Relaxed point defects in K2Sn2O3 (P42/nnm)

Each is one defect in a periodic cell, named by the atoms that it adds and removes. Nearby atoms may have rearranged, and its site needn't be the most stable one. Unless it was free, the lattice is the bulk crystal's, which may come from another functional.

One Sn vacancy (K16O24Sn15, charge -2), loosely relaxed in r2SCAN:
55
Lattice="-8.3701 -8.3701 0 8.3701 -8.3701 0 0 -8.3701 8.5032" pbc="T T T"
O -0.298 -14.291 0.046
Sn -2.039 -10.404 0.029
O -5.94 -8.651 0.043
Sn 2.046 -6.329 0.045
O -0.021 -6.194 0.001
Sn 6.338 -10.405 0.052
O 6.19 -8.377 0.214
O -0.003 -2.225 0.184
K 0.338 -16.4 1.645
K -0.004 -8.375 1.931
K 0.185 -12.694 2.031
O 5.944 -10.814 2.024
O -2.109 -10.536 2.047
K -4.344 -8.177 2.035
K 4.181 -8.391 2.121
O 2.063 -6.311 2.103
K -0.024 -4.203 2.109
K -4.182 -12.537 2.228
K 4.009 -12.744 2.256
O 2.085 -14.64 2.397
Sn 6.216 -10.53 4.037
Sn -6.222 -14.582 4.13
Sn -2.119 -10.476 4.08
O -4.175 -14.696 4.217
O -6.349 -12.539 4.186
O -4.173 -10.375 4.218
Sn -2.117 -14.571 4.289
Sn 2.125 -14.612 4.345
Sn 6.235 -14.595 4.313
O -2.007 -12.519 4.29
Sn -6.225 -10.489 4.298
Sn 2.149 -10.51 4.3
O 4.209 -14.741 4.389
O 2.049 -12.533 4.425
O 4.211 -10.317 4.443
O 6.389 -12.532 4.46
K -4.146 -12.517 6.142
K 4.201 -12.562 6.223
O 2.139 -18.889 6.345
O 6.376 -14.915 6.296
O -2.105 -14.664 6.334
O 1.802 -10.314 6.271
K 4.24 -16.767 6.357
K -0.017 -12.499 6.363
K 0.007 -21.003 6.459
K -4.266 -16.716 6.451
K -0.005 -16.743 6.493
K 0.249 -8.097 6.864
Sn 2.06 -10.563 8.325
O 0.01 -18.857 8.435
Sn 2.053 -18.8 8.382
Sn -2.058 -14.687 8.377
Sn 6.162 -14.685 8.362
O 2.21 -16.762 8.477
O -2.146 -16.725 8.487

One Sn vacancy (K16O24Sn15, charge -1, atomic moments summing to 0.7 μB), loosely relaxed in r2SCAN:
55
Lattice="-8.3701 -8.3701 0 8.3701 -8.3701 0 0 -8.3701 8.5032" pbc="T T T"
Sn -2.034 -10.395 0.037
O -2.142 -8.345 0.001
Sn 2.06 -6.313 0.042
O -0.338 -14.29 0.082
Sn 6.332 -10.411 0.072
O -5.94 -8.682 0.069
O 6.161 -8.382 0.21
O -0.007 -2.246 0.186
K 0.31 -16.419 1.664
K 0.002 -8.37 1.937
K 0.174 -12.676 2.047
O 5.946 -10.804 2.036
O -2.105 -10.549 2.049
K -4.332 -8.182 2.046
K 4.17 -8.396 2.134
O 2.091 -6.293 2.084
K -0.025 -4.211 2.125
K 4.007 -12.744 2.238
K -4.17 -12.531 2.24
O 2.051 -14.658 2.418
Sn -2.121 -10.483 4.078
Sn 6.217 -10.531 4.05
Sn 2.15 -6.213 4.114
O -4.177 -14.703 4.215
O -6.355 -12.541 4.187
O -4.176 -10.375 4.208
Sn -2.124 -14.58 4.304
Sn 6.246 -14.595 4.302
O -2.013 -12.528 4.277
Sn -6.223 -10.497 4.312
Sn 2.154 -10.504 4.295
O 4.223 -14.742 4.375
Sn 2.159 -14.587 4.359
O 2.042 -12.526 4.425
O 4.209 -10.318 4.447
O 6.4 -12.538 4.451
K -4.146 -12.521 6.144
K 4.219 -12.549 6.216
K 4.244 -16.792 6.335
O 6.387 -14.93 6.281
O -2.114 -14.66 6.346
K -0.047 -12.498 6.342
O 1.778 -10.307 6.26
O 2.153 -18.903 6.355
K 0.015 -20.996 6.466
K -4.254 -16.709 6.458
K -0.014 -16.744 6.485
K 0.259 -8.083 6.856
Sn 6.141 -14.713 8.322
Sn 2.026 -10.573 8.291
O 0.014 -18.847 8.437
Sn 2.055 -18.773 8.384
O 2.226 -16.731 8.45
Sn -2.031 -14.679 8.383
O 0.011 -14.545 8.477

One interstitial O atom (K16O25Sn16, charge -2), loosely relaxed in r2SCAN:
57
Lattice="-8.3701 -8.3701 0 8.3701 -8.3701 0 0 -8.3701 8.5032" pbc="T T T"
O 2.16 -8.37 0.002
O 6.169 -8.368 0.026
Sn -2.107 -14.657 0.064
Sn 2.024 -14.681 0.089
O -0.023 -14.539 0.064
Sn -2.079 -10.39 0.07
Sn 6.302 -10.41 0.09
Sn 2.008 -6.32 0.068
K -0.004 -16.751 1.96
K -0.152 -8.234 1.973
O 2.114 -14.663 2.131
K 0 -12.542 2.125
O 6.259 -10.478 2.129
O -2.113 -10.446 2.118
K 4.157 -8.38 2.122
K -4.1 -8.267 2.129
O -2.119 -6.276 2.121
O 2.038 -6.268 2.116
K -0.122 -4.293 2.12
K 4.297 -12.684 2.267
K -4.213 -12.541 2.287
O -4.193 -14.749 4.178
Sn -2.109 -14.632 4.185
Sn 2.142 -14.606 4.181
O -2.009 -12.552 4.225
O 1.993 -12.554 4.24
Sn -2.141 -10.509 4.16
Sn 6.228 -10.534 4.175
Sn 2.13 -6.24 4.157
Sn 6.271 -14.658 4.284
O -6.361 -12.565 4.264
O 6.355 -12.56 4.318
Sn 2.135 -10.511 4.319
O -4.189 -10.379 4.267
O 4.181 -10.348 4.271
Sn 2.136 -18.892 4.362
O 4.168 -14.767 4.356
O -1.964 -14.829 6.157
K -4.12 -12.64 6.202
K 4.205 -12.592 6.214
K -0.082 -20.988 6.384
O 2.104 -18.855 6.397
K -4.138 -16.677 6.36
K 4.229 -16.68 6.387
K -0.077 -12.615 6.365
O 2.041 -10.443 6.354
K -0.049 -16.703 6.543
K -0.1 -8.277 6.545
O 6.123 -14.471 6.592
Sn 2.013 -18.782 8.431
O -2.209 -16.735 8.428
O -0.018 -14.523 8.405
Sn 2.021 -10.402 8.39
O -0.032 -18.947 8.48
O -6.228 -16.727 8.482
Sn -2.12 -14.639 8.46
O -0.021 -10.552 8.501

One interstitial O atom (K16O25Sn16, charge -1, atomic moments summing to 0.7 μB), loosely relaxed in r2SCAN:
57
Lattice="-8.3701 -8.3701 0 8.3701 -8.3701 0 0 -8.3701 8.5032" pbc="T T T"
O -0.021 -14.545 0.035
O 2.17 -8.378 0.003
O -0.02 -2.19 0.011
Sn 2.024 -14.688 0.101
Sn -2.066 -10.41 0.072
Sn 6.305 -10.421 0.09
Sn 2.036 -6.331 0.059
K -0.013 -16.749 1.967
K -0.102 -8.276 1.981
O 2.092 -14.664 2.141
K -0.014 -12.55 2.126
O -2.103 -10.464 2.117
O 6.249 -10.463 2.129
K 4.169 -8.373 2.121
K -4.121 -8.282 2.126
O -2.111 -6.277 2.124
O 2.061 -6.266 2.105
K -0.097 -4.275 2.121
K 4.253 -12.644 2.265
K -4.205 -12.543 2.28
Sn 2.127 -6.235 4.146
O -4.197 -14.745 4.213
Sn 2.115 -14.59 4.187
O 1.983 -12.542 4.237
Sn -2.153 -10.502 4.156
Sn 6.218 -10.514 4.173
O -4.198 -10.365 4.246
Sn -2.135 -14.607 4.285
Sn 6.206 -14.604 4.301
O -6.363 -12.561 4.252
O -2.016 -12.546 4.251
O 6.35 -12.545 4.331
Sn 2.128 -10.502 4.32
O 4.174 -10.347 4.274
Sn 2.129 -18.888 4.353
O 4.147 -14.748 4.366
K -4.163 -12.597 6.22
K 4.186 -12.569 6.222
O -2.078 -14.742 6.293
K -0.042 -20.961 6.375
O 2.112 -18.86 6.393
K -4.173 -16.705 6.375
K 4.197 -16.725 6.377
K -0.044 -12.572 6.374
O 2.031 -10.439 6.358
K -0.034 -16.722 6.527
O 6.232 -14.556 6.455
K -0.051 -8.324 6.531
Sn 2.024 -18.79 8.431
O -2.198 -16.749 8.42
Sn -2.056 -14.69 8.448
O 0.004 -14.545 8.387
Sn 2.022 -10.405 8.399
O -0.021 -18.944 8.481
O -6.227 -16.731 8.493
O 6.171 -16.746 8.501
Sn 6.289 -14.685 8.465

One interstitial K atom (K17O24Sn16, charge +1), loosely relaxed in r2SCAN:
57
Lattice="-8.3701 -8.3701 0 8.3701 -8.3701 0 0 -8.3701 8.5032" pbc="T T T"
O 0.015 -6.201 0.006
O 0.046 -10.581 0.106
Sn -2.021 -10.458 0.094
O -2.114 -8.389 0.112
Sn 2.08 -6.344 0.109
O 2.238 -8.399 0.18
Sn 6.376 -10.331 0.26
K 0.202 -16.623 1.408
O 2.176 -14.712 1.888
K 4.094 -12.7 2.009
K 0 -12.614 1.999
K -4.192 -8.392 1.996
K 0.01 -8.341 2.016
K 0.085 -4.146 2.004
O -2.18 -10.745 2.114
K 4.243 -8.246 2.147
O 2.184 -6.147 2.125
K -4.304 -12.456 2.196
O 6.676 -9.979 2.318
O 6.244 -12.754 3.578
O 4.08 -10.495 3.789
Sn 2.127 -14.652 3.95
O 1.942 -12.63 4.083
Sn 6.059 -10.823 4.119
Sn -2.169 -10.398 4.136
K -0.493 -16.752 4.185
O 4.13 -14.838 4.199
Sn -6.285 -14.5 4.178
Sn -2.265 -14.269 4.246
O -6.422 -12.46 4.242
Sn 2.078 -10.594 4.186
O -4.214 -10.275 4.244
Sn -2.189 -6.339 4.185
Sn 2.142 -18.807 4.368
O -4.264 -14.59 4.464
O -2.097 -12.337 4.795
O -1.753 -15.111 6.07
K -4.126 -16.821 6.205
O 6.271 -14.419 6.215
K 4.081 -12.695 6.16
O 2.251 -10.612 6.235
K -0.007 -20.854 6.336
K -4.271 -12.388 6.326
K -0.017 -8.37 6.342
O 2.097 -18.753 6.425
K 4.181 -16.72 6.368
K 0.096 -12.586 6.367
K 0.172 -16.828 6.959
O -6.14 -16.698 8.148
Sn -2.012 -14.761 8.13
Sn 6.351 -14.64 8.25
Sn 2.09 -10.386 8.245
O 0.047 -22.861 8.288
O 6.261 -16.707 8.271
Sn -6.262 -14.651 8.327
O 0.022 -10.516 8.321
Sn 2.098 -18.814 8.49

One interstitial Sn atom (K16O24Sn17, charge +2), loosely relaxed in r2SCAN:
57
Lattice="-8.3701 -8.3701 0 8.3701 -8.3701 0 0 -8.3701 8.5032" pbc="T T T"
O 0.007 -14.799 0.019
O -6.425 -8.375 0.049
O 0.022 -1.911 0.048
O 0.029 -10.608 0.095
Sn -2.051 -10.427 0.083
O 2.213 -8.401 0.138
O 6.446 -8.351 0.066
Sn 2.055 -6.322 0.085
O -0.024 -6.13 0.1
O -2.205 -8.348 0.157
Sn 0.014 -16.722 1.19
O 2.332 -14.404 1.827
O 6.043 -10.73 1.824
K 0.013 -8.368 2.032
K -0.007 -12.579 2.06
K 4.176 -12.55 2.066
O -2.224 -10.693 2.08
K -4.204 -8.394 2.09
K 4.213 -8.328 2.087
O 2.234 -6.114 2.089
K 0.022 -4.169 2.082
K -4.194 -12.564 2.2
Sn 2.212 -14.519 3.88
Sn 6.154 -10.584 3.874
Sn -2.121 -10.476 4.127
O 4.152 -10.356 4.133
Sn 2.124 -6.243 4.142
O 4.212 -14.737 4.158
Sn -2.212 -14.468 4.227
O 6.347 -12.578 4.186
O 2.021 -12.519 4.156
Sn -6.153 -10.593 4.194
Sn 2.116 -10.484 4.187
Sn -2.12 -6.246 4.16
K -0.003 -16.718 4.387
O -4.225 -14.714 4.407
O -6.361 -12.6 4.445
O -4.143 -10.367 4.4
O -2.018 -12.47 4.537
K 4.185 -12.557 6.06
K -0.087 -20.82 6.226
O 1.756 -18.466 6.152
K -4.073 -16.814 6.21
K 4.08 -16.651 6.21
O -1.782 -15.003 6.181
O 6.371 -14.767 6.216
K 0.101 -12.665 6.25
K -4.194 -12.536 6.206
O 2.034 -10.391 6.248
K 0.012 -8.376 6.205
K -0.006 -16.738 7.149
Sn 2.054 -18.789 8.202
Sn -2.059 -14.693 8.237
Sn 6.298 -14.657 8.224
Sn -6.264 -14.657 8.35
Sn 2.098 -10.448 8.257
Sn -2.071 -10.439 8.36

One interstitial Sn atom (K16O24Sn17, charge +1, atomic moments summing to 0.4 μB), loosely relaxed in r2SCAN:
57
Lattice="-8.3701 -8.3701 0 8.3701 -8.3701 0 0 -8.3701 8.5032" pbc="T T T"
O -0.003 -14.786 0.02
O -6.443 -8.365 0.036
O 6.463 -8.359 0.049
O 0.022 -10.604 0.086
Sn -2.066 -10.448 0.078
O -2.191 -8.351 0.149
O 2.201 -8.392 0.123
Sn 2.072 -6.294 0.079
O -0.015 -6.128 0.092
O 0.026 -1.926 0.05
Sn 0.015 -16.723 1.161
O 2.33 -14.402 1.838
O 6.051 -10.729 1.843
K 0 -12.582 2.022
K 0.012 -8.364 1.998
K 4.218 -8.338 2.046
K 0.019 -4.161 2.046
K 4.173 -12.543 2.052
O -2.217 -10.682 2.088
K -4.216 -8.383 2.051
O 2.227 -6.122 2.096
K -4.192 -12.566 2.177
Sn 2.212 -14.517 3.881
Sn 6.152 -10.581 3.882
Sn -2.128 -10.477 4.128
O 4.149 -10.359 4.133
Sn 2.131 -6.248 4.142
O 4.212 -14.736 4.159
Sn -2.203 -14.471 4.229
O 6.345 -12.574 4.198
O 2.019 -12.519 4.16
Sn -6.158 -10.603 4.197
Sn 2.115 -10.484 4.198
Sn -2.12 -6.242 4.172
K -0.009 -16.738 4.383
O -4.217 -14.717 4.395
O -4.148 -10.372 4.399
O -6.354 -12.609 4.456
O -2.018 -12.471 4.531
O 1.753 -18.469 6.15
K 4.181 -12.555 6.086
K -4.078 -16.811 6.237
K 4.09 -16.658 6.236
O -1.785 -14.997 6.182
O 6.368 -14.768 6.218
K -4.189 -12.541 6.225
O 2.034 -10.389 6.249
K 0.012 -8.375 6.241
K -0.083 -20.831 6.262
K 0.099 -12.649 6.283
K -0.007 -16.735 7.151
Sn 2.057 -18.8 8.207
Sn -2.056 -14.679 8.246
Sn 6.277 -14.634 8.237
Sn -6.264 -14.621 8.344
Sn 2.115 -10.473 8.271
Sn -2.076 -10.476 8.36

O in place of one K atom (K15O25Sn16, charge +1), loosely relaxed in r2SCAN:
56
Lattice="-8.3701 -8.3701 0 8.3701 -8.3701 0 0 -8.3701 8.5032" pbc="T T T"
Sn 2.025 -6.324 0.02
Sn 1.159 -15.554 0.991
Sn 7.2 -9.541 1.002
K -0.03 -8.354 1.878
O -2.02 -10.439 2.038
O 0.032 -16.764 2.056
K 0.045 -12.41 2.102
K 4.043 -8.416 2.105
K -4.067 -8.326 2.115
O 2.007 -6.402 2.067
K -0.045 -4.315 2.106
O 2.29 -14.511 2.156
K -4.2 -12.519 2.223
O 6.084 -10.604 2.157
K 4.193 -12.562 2.259
O -4.184 -14.741 4.126
O -6.351 -12.552 4.077
Sn -2.129 -10.497 4.076
O -4.173 -10.352 4.121
Sn 2.14 -6.226 4.093
Sn -2.122 -14.597 4.205
O -2 -12.534 4.175
O 4.188 -14.75 4.297
Sn 2.152 -14.588 4.253
O 2.011 -12.554 4.279
O 6.364 -12.551 4.264
Sn 2.143 -10.516 4.312
Sn 6.215 -10.518 4.253
O 4.182 -10.362 4.332
Sn 6.223 -14.583 4.351
Sn -6.22 -10.511 4.356
K -4.126 -12.604 6.063
K 4.175 -12.554 6.222
K 0.084 -20.956 6.34
K 4.232 -16.828 6.342
K -4.216 -16.664 6.315
O -2.11 -14.653 6.262
K -0.063 -12.539 6.311
K -0.007 -8.362 6.317
O 2.332 -19.084 6.411
K -0.021 -16.71 6.382
O 6.278 -14.601 6.392
O 2.04 -10.463 6.352
O -0.02 -18.874 8.286
O -6.181 -16.727 8.309
O 2.193 -16.725 8.299
Sn -2.059 -14.681 8.296
O -0.038 -22.796 8.429
Sn 2.03 -18.774 8.391
O -2.235 -16.717 8.432
O 6.144 -16.715 8.366
O -0.019 -14.558 8.414
Sn 6.246 -14.622 8.4
O 0.006 -10.65 8.392
Sn 2.095 -10.458 8.355
Sn -2.055 -18.76 8.494

O in place of one K atom (K15O25Sn16, charge -1), loosely relaxed in r2SCAN:
56
Lattice="-8.3701 -8.3701 0 8.3701 -8.3701 0 0 -8.3701 8.5032" pbc="T T T"
Sn 1.974 -14.542 0.044
Sn 6.168 -10.348 0.043
Sn -2.095 -10.374 0.145
O -2.238 -8.326 0.072
O -0.044 -6.124 0.065
Sn 2.006 -6.289 0.152
O -5.928 -10.789 1.5
K -0.046 -8.333 2.01
O 2.182 -14.566 2.064
O 6.153 -10.564 2.063
K -4.362 -8.466 2.118
K 0.101 -4.012 2.116
K -0.054 -12.53 2.151
O -1.994 -10.435 2.183
K 4.151 -8.32 2.154
O 2.042 -6.355 2.193
K -4.22 -12.524 2.323
K 4.121 -12.5 2.279
Sn 2.079 -14.563 4.102
Sn 6.196 -10.45 4.1
Sn -6.279 -14.555 4.23
O 1.947 -12.493 4.195
Sn -2.188 -10.456 4.22
O 4.124 -10.292 4.225
O -4.229 -14.718 4.319
O 4.125 -14.701 4.285
Sn -2.172 -14.557 4.345
Sn 6.168 -14.535 4.342
O -6.401 -12.519 4.281
O -2.04 -12.501 4.341
O 6.312 -12.493 4.291
O -4.227 -10.32 4.258
Sn 2.084 -18.831 4.354
Sn 2.121 -10.495 4.567
K -4.233 -12.506 6.226
K 4.236 -12.616 6.286
K -0.056 -20.828 6.353
K -4.114 -16.707 6.367
K 4.086 -16.698 6.363
O -2.074 -14.678 6.395
O 6.215 -14.583 6.399
K -0.029 -12.615 6.374
K -0.197 -8.173 6.449
O 2.177 -18.882 6.467
K -0.016 -16.719 6.506
O 2.368 -10.796 6.629
O -6.224 -16.564 8.125
O -0.18 -10.517 8.158
O -0.054 -22.767 8.437
O -0.066 -18.858 8.437
O 6.035 -16.692 8.431
Sn -2.092 -14.654 8.447
Sn 1.738 -10.109 8.378
Sn 1.993 -18.751 8.47
O 2.118 -16.694 8.485
Sn 6.285 -14.664 8.466

O in place of one K atom (K15O25Sn16, charge -3), loosely relaxed in r2SCAN:
56
Lattice="-8.3701 -8.3701 0 8.3701 -8.3701 0 0 -8.3701 8.5032" pbc="T T T"
Sn -2.047 -14.597 0.021
O 0.039 -2.142 0.027
Sn 2.035 -14.625 0.14
Sn -2.022 -10.374 0.076
Sn 6.356 -10.355 0.07
Sn -2.068 -6.252 0.06
Sn 2.073 -6.27 0.094
O 0.025 -6.133 0.081
K 0.036 -8.363 1.942
K -0.102 -16.544 2.005
O -2.193 -14.754 2.126
O 6.282 -10.449 2.114
O -2.103 -10.303 2.104
K -4.158 -8.341 2.123
K 4.274 -8.281 2.129
O 2.158 -6.323 2.138
K 0.052 -4.131 2.129
O 2.158 -14.764 2.168
K -3.99 -12.643 2.248
K 4.191 -12.524 2.31
O -6.303 -12.498 4.144
Sn -2.053 -10.506 4.128
O 4.241 -14.747 4.212
Sn -6.168 -14.554 4.183
Sn -2.038 -14.585 4.234
Sn 2.181 -14.572 4.187
O 6.412 -12.515 4.245
Sn 6.284 -10.474 4.158
Sn -2.052 -6.235 4.189
O -2.085 -12.515 4.304
O -4.11 -10.256 4.266
O 4.245 -10.298 4.287
O -4.154 -14.744 4.371
O 2.221 -12.541 4.352
Sn -6.145 -10.465 4.369
Sn 2.192 -10.509 4.351
O 6.472 -14.791 6.154
K -4.098 -12.556 6.211
K 4.331 -12.625 6.22
K -0.036 -12.575 6.347
K -0.027 -20.969 6.413
O 2.236 -18.936 6.406
K -4.092 -16.621 6.374
K 4.317 -16.643 6.367
O 2.101 -10.44 6.388
K -0.076 -16.563 6.534
K 0.008 -8.29 6.544
O -2.176 -14.393 6.598
O -0.002 -18.724 8.303
O 0.029 -22.975 8.403
Sn -6.287 -18.71 8.42
Sn 2.031 -18.728 8.421
O -6.107 -16.673 8.428
O 2.217 -16.672 8.401
O 6.189 -16.71 8.422
O -2.196 -16.693 8.461

O in place of one K atom (K15O25Sn16, charge -2, atomic moments summing to 0.7 μB), loosely relaxed in r2SCAN:
56
Lattice="-8.3701 -8.3701 0 8.3701 -8.3701 0 0 -8.3701 8.5032" pbc="T T T"
O -0.036 -6.152 0.027
Sn 2.006 -14.652 0.052
Sn -2.1 -10.367 0.077
Sn 6.293 -10.382 0.06
O -2.22 -8.322 0.11
Sn 2.009 -6.29 0.104
O -6.183 -10.565 2.045
K -0.043 -8.334 1.965
O 2.172 -14.447 2.071
K -0.035 -12.547 2.103
O -2.095 -10.542 2.108
O 6.071 -10.53 2.078
K -4.354 -8.409 2.125
K 4.174 -8.336 2.112
O 2.066 -6.283 2.143
K 0.046 -4.036 2.123
K -4.28 -12.472 2.274
K 4.153 -12.516 2.273
Sn 2.081 -14.563 4.102
Sn 6.206 -10.453 4.107
Sn -6.267 -14.574 4.192
Sn -6.284 -10.472 4.236
Sn -2.179 -10.469 4.157
O -4.217 -14.726 4.278
O 4.133 -14.705 4.271
Sn -2.161 -14.565 4.312
O -6.4 -12.547 4.323
O 1.958 -12.516 4.294
O 6.323 -12.502 4.27
Sn 2.094 -10.455 4.298
O -4.205 -10.314 4.297
O 4.156 -10.307 4.305
Sn 6.179 -14.544 4.372
O -2.044 -12.507 4.361
K -4.248 -12.493 6.207
K 4.11 -12.485 6.223
K -0.014 -20.839 6.348
O -2.058 -14.753 6.349
O 1.899 -10.307 6.295
K -4.248 -16.735 6.383
K 4.101 -16.737 6.355
O 6.176 -14.537 6.413
K 0.004 -12.493 6.382
O 2.208 -18.894 6.463
K 0.024 -16.745 6.464
K -0.035 -8.336 6.556
O -0.026 -22.804 8.401
O -0.06 -18.871 8.443
O -6.156 -16.675 8.406
O 6.095 -16.723 8.382
Sn -2.081 -14.661 8.391
O -0.056 -10.609 8.414
Sn 2.013 -18.764 8.453
O 2.136 -16.697 8.483
Sn 6.313 -14.692 8.455
Sn 1.967 -10.329 8.484

O in place of one Sn atom (K16O25Sn15, charge -2), loosely relaxed in r2SCAN:
56
Lattice="-8.3701 -8.3701 0 8.3701 -8.3701 0 0 -8.3701 8.5032" pbc="T T T"
O 2.703 -11.911 0.042
Sn -2.154 -10.426 0.049
O -0.316 -14.463 0.091
O -5.933 -8.802 0.057
Sn 2.063 -6.419 0.075
Sn -2.043 -2.156 0.065
O 6.159 -8.498 0.221
O -0.007 -2.329 0.204
O 2.271 -8.526 0.369
K 0.321 -16.552 1.671
K 0.498 -12.785 1.842
O 5.956 -10.929 2.049
K -0.048 -8.423 2.003
K -4.336 -8.224 2.024
K 3.974 -12.854 2.133
O -2.178 -10.33 2.073
O 2.061 -6.106 2.105
K -0.06 -4.266 2.131
K -4.134 -12.598 2.214
K 4.253 -8.479 2.213
O 2.087 -14.85 2.451
O -1.953 -12.587 4.085
Sn -2.122 -10.55 4.102
Sn 6.233 -10.607 4.061
Sn 2.132 -6.24 4.143
O -4.197 -14.721 4.209
Sn -6.212 -10.568 4.172
Sn -2.143 -14.602 4.294
Sn 6.246 -14.639 4.325
O 2.097 -12.576 4.31
Sn 2.18 -10.557 4.285
O -4.17 -10.521 4.312
O 4.224 -14.807 4.432
Sn 2.139 -14.657 4.383
O -6.404 -12.589 4.523
O 4.239 -10.344 4.494
O 6.404 -12.588 4.554
O 1.931 -18.308 6.129
K 4.191 -12.615 6.222
K 4.305 -16.817 6.314
K -0.232 -16.685 6.309
O 6.415 -15.018 6.302
K -4.208 -12.59 6.317
K -0.021 -12.558 6.298
O 1.786 -10.439 6.259
O -2.137 -14.536 6.358
K -4.345 -16.721 6.45
K 0.017 -21.17 6.554
K 0.239 -8.232 6.887
Sn 1.839 -18.651 8.077
O -2.236 -16.774 8.31
Sn 2.047 -10.706 8.317
O -0.094 -18.884 8.4
Sn 6.145 -14.809 8.374
Sn -2.038 -14.74 8.391
O 0.009 -14.751 8.48

O in place of one Sn atom (K16O25Sn15, charge -4), loosely relaxed in r2SCAN:
56
Lattice="-8.3701 -8.3701 0 8.3701 -8.3701 0 0 -8.3701 8.5032" pbc="T T T"
O 2.204 -8.424 0.043
O -0.034 -6.186 0.01
Sn 6.343 -10.403 0.166
O -0.246 -14.302 0.266
K 2.414 -14.312 0.321
Sn -1.998 -10.377 0.261
O -5.969 -8.611 0.262
O 6.184 -8.362 0.266
O 0.015 -2.232 0.262
K 0.185 -16.556 1.886
O 2.223 -6.104 1.895
O 6.004 -10.704 2.145
K 0.194 -8.193 2.059
K 4.1 -8.339 2.182
K 0.047 -4.286 2.17
K -4.246 -12.606 2.254
K 0.198 -12.647 2.295
O -1.664 -10.18 2.269
K -4.305 -8.137 2.268
O 1.915 -14.77 2.69
O -4.162 -10.339 4.027
O -4.112 -14.717 4.081
O -6.341 -12.488 4.085
O -1.964 -12.512 4.165
Sn -2.113 -10.456 4.232
Sn 6.237 -10.528 4.157
Sn -6.221 -14.597 4.309
Sn -2.099 -14.578 4.301
Sn -6.218 -10.479 4.31
Sn 6.193 -14.544 4.392
Sn 2.241 -10.57 4.38
O 4.189 -14.802 4.641
Sn 2.116 -14.627 4.619
O 6.438 -12.511 4.617
O 4.267 -10.318 4.684
O 2.009 -12.56 4.755
K -4.178 -12.555 6.117
O -6.038 -14.377 6.319
O 1.805 -10.155 6.325
O 2.304 -18.827 6.362
O 6.475 -14.855 6.385
O -2.102 -14.549 6.361
K 4.269 -12.544 6.354
K 0.149 -21.088 6.484
K -0.04 -16.76 6.536
K 4.285 -16.781 6.486
K -4.348 -16.572 6.494
K -0.066 -12.453 6.474
K 0.368 -7.942 6.861
O -0.013 -18.885 8.285
Sn 2.037 -18.823 8.394
O -2.162 -16.74 8.405
Sn -2.065 -14.692 8.405
Sn 2.077 -14.681 8.436
Sn 6.218 -14.668 8.449
Sn 2.073 -10.515 8.363

O in place of one Sn atom (K16O25Sn15, charge -1, atomic moments summing to 0.7 μB), loosely relaxed in r2SCAN:
56
Lattice="-8.3701 -8.3701 0 8.3701 -8.3701 0 0 -8.3701 8.5032" pbc="T T T"
O -0.377 -14.473 0.141
O 2.803 -11.805 0.087
Sn -2.139 -10.414 0.074
O -5.944 -8.804 0.075
Sn 2.066 -6.384 0.054
Sn -2.048 -2.188 0.061
O 6.097 -8.528 0.156
O -0.003 -2.347 0.184
O 2.259 -8.468 0.338
K 0.257 -16.589 1.689
K 0.454 -12.786 1.893
K -0.044 -8.419 1.997
K -4.35 -8.233 2.046
K 3.991 -12.848 2.143
O 5.973 -10.898 2.052
O -2.228 -10.263 2.092
O 2.11 -6.026 2.064
K -0.055 -4.265 2.132
K -4.103 -12.598 2.197
K 4.247 -8.505 2.195
O 2.002 -14.905 2.522
O -1.929 -12.616 3.981
Sn -2.126 -10.58 4.109
Sn 6.239 -10.61 4.067
Sn 2.145 -6.249 4.104
O -4.188 -14.733 4.194
Sn -6.211 -10.622 4.186
Sn -2.143 -14.617 4.302
Sn 6.257 -14.636 4.302
O 2.086 -12.578 4.315
Sn 2.191 -10.557 4.284
O 4.238 -14.816 4.412
Sn 2.182 -14.632 4.434
O -4.172 -10.562 4.357
O 6.418 -12.596 4.539
O 4.242 -10.347 4.492
O -6.415 -12.629 4.59
O 1.889 -18.316 6.126
K 4.22 -12.589 6.221
K 4.315 -16.866 6.28
K -0.234 -16.672 6.3
O 6.455 -15.043 6.265
K -4.227 -12.61 6.347
K -0.044 -12.539 6.29
O 1.806 -10.439 6.259
O -2.145 -14.489 6.365
K -4.325 -16.716 6.457
K -0.004 -21.161 6.577
K 0.253 -8.228 6.864
Sn 1.834 -18.619 8.085
O -2.201 -16.77 8.28
Sn 6.109 -14.855 8.307
Sn 2.032 -10.698 8.302
Sn -2.024 -14.733 8.39
O -0.076 -18.906 8.489
O 0.025 -14.705 8.451

O in place of one Sn atom (K16O25Sn15, charge -3, atomic moments summing to 0.7 μB), loosely relaxed in r2SCAN:
56
Lattice="-8.3701 -8.3701 0 8.3701 -8.3701 0 0 -8.3701 8.5032" pbc="T T T"
O 2.203 -8.402 0.038
Sn 2.048 -6.326 0.047
O -0.03 -6.186 0.032
Sn -2.008 -10.388 0.191
Sn 6.343 -10.4 0.176
O 6.187 -8.358 0.224
O 0.014 -2.233 0.236
K 2.371 -14.35 0.283
O -0.241 -14.299 0.262
O -5.966 -8.601 0.251
K 0.181 -16.571 1.889
K 0.104 -8.276 2.037
O 2.097 -6.242 2.085
K -4.197 -12.539 2.219
O 6.086 -10.608 2.181
O -1.728 -10.27 2.216
K 4.159 -8.403 2.183
K -0.033 -4.215 2.178
K 0.198 -12.656 2.302
K -4.298 -8.145 2.259
O 1.903 -14.783 2.696
O -4.096 -14.683 4.047
O -6.335 -12.453 4.04
O -4.159 -10.345 4.038
Sn -6.134 -14.489 4.2
O -1.973 -12.515 4.188
Sn -2.107 -10.461 4.203
Sn 6.251 -10.504 4.204
Sn -2.075 -14.569 4.323
Sn 2.171 -18.81 4.356
Sn 6.234 -14.54 4.398
Sn 2.239 -10.554 4.383
O 4.23 -14.809 4.589
Sn 2.164 -14.613 4.617
O 6.459 -12.504 4.585
O 2.024 -12.549 4.722
O 4.265 -10.305 4.668
O -6.13 -14.472 6.211
K -4.153 -12.557 6.157
O 1.816 -10.17 6.332
O 2.363 -18.894 6.401
O 6.459 -14.811 6.401
O -2.133 -14.538 6.38
K 4.28 -12.547 6.351
K 0.116 -21.076 6.494
K 4.309 -16.766 6.495
K -0.041 -16.731 6.531
K -4.348 -16.602 6.495
K -0.044 -12.443 6.479
K 0.305 -8.003 6.862
O -0.008 -18.856 8.266
Sn 2.036 -18.812 8.422
O -2.155 -16.733 8.426
Sn -2.07 -14.69 8.425
Sn 2.073 -10.507 8.373
Sn 6.216 -14.656 8.468
